Relaxed point defects in NaCuTe (P63/mmc)

Each is one defect in a periodic cell, named by the atoms that it adds and removes. Nearby atoms may have rearranged, and its site needn't be the most stable one. Unless it was free, the lattice is the bulk crystal's, which may come from another functional.

Cu in place of one Te atom (Cu17Na16Te15, charge -1, atomic moments summing to 0.9 μB), relaxed in r2SCAN+rVV10:
48
Lattice="-6.5611 -3.7881 -8.4208 -6.5611 -3.7881 8.4208 -10.9352 3.7881 0" pbc="T T T"
Te -13.113 -2.529 -6.321
Te -8.734 -2.516 -6.335
Cu -15.3 -1.263 -6.325
Cu -10.927 -1.258 -6.323
Na -15.326 -3.766 -4.171
Na -10.911 -3.763 -4.204
Na -13.133 0.012 -4.197
Na -6.581 -3.653 -4.112
Na -8.634 -0.087 -4.106
Cu -4.526 -2.466 -2.229
Te -13.122 -5.051 -2.1
Te -8.755 -5.031 -2.146
Cu -21.867 -2.542 -2.13
Cu -17.511 -2.544 -2.094
Cu -13.132 -2.516 -2.111
Te -15.318 -1.252 -2.104
Te -10.913 -1.283 -2.126
Cu -6.576 -1.268 -2.102
Te -2.228 -1.277 -2.078
Cu -10.965 1.255 -2.094
Cu -8.627 -2.463 -1.886
Na -6.566 -3.657 -0.084
Na -8.63 -0.067 -0.084
Na -4.521 -0.088 -0.131
Na -19.684 -3.802 -0.035
Na -15.312 -3.773 -0.023
Na -10.894 -3.781 -0.002
Na -13.136 0.014 -0.03
Te -21.86 -2.527 2.064
Te -17.484 -2.519 2.103
Te -13.113 -2.512 2.067
Te -4.367 -2.513 2.098
Cu -19.676 -1.265 2.116
Cu -15.306 -1.255 2.098
Cu -10.928 -1.256 2.112
Cu -6.572 -1.271 2.06
Cu -2.176 -1.256 2.1
Te -10.922 1.268 2.103
Cu -13.113 -5.043 2.153
Te -8.752 -2.53 2.207
Na -17.488 -0.021 4.241
Na -13.108 -0.031 4.223
Na -11.072 -3.856 4.306
Cu -13.141 -2.684 6.219
Cu -8.75 -2.529 6.303
Te -15.309 -1.277 6.287
Te -10.964 -1.285 6.351
Na -17.48 -0.014 8.389
